Relaxed structures: bilayer TiCl3 (group 151)

The layers stand free in vacuum.

One layer alone (6 Cl and 2 Ti atoms), relaxed in r2SCAN+rVV10:
8
Lattice="6.1123 -0.0022 0 -3.058 5.2924 0 0 0 22.68" pbc="T T F"
Cl -0.105 1.2 12.893
Cl 3.122 3.061 12.887
Cl 0.075 4.61 12.866
Ti -1.02 2.976 14.27
Ti 2.041 4.733 14.27
Cl 0.977 3.051 15.639
Cl 4.221 1.197 15.672
Cl -2.094 4.613 15.671
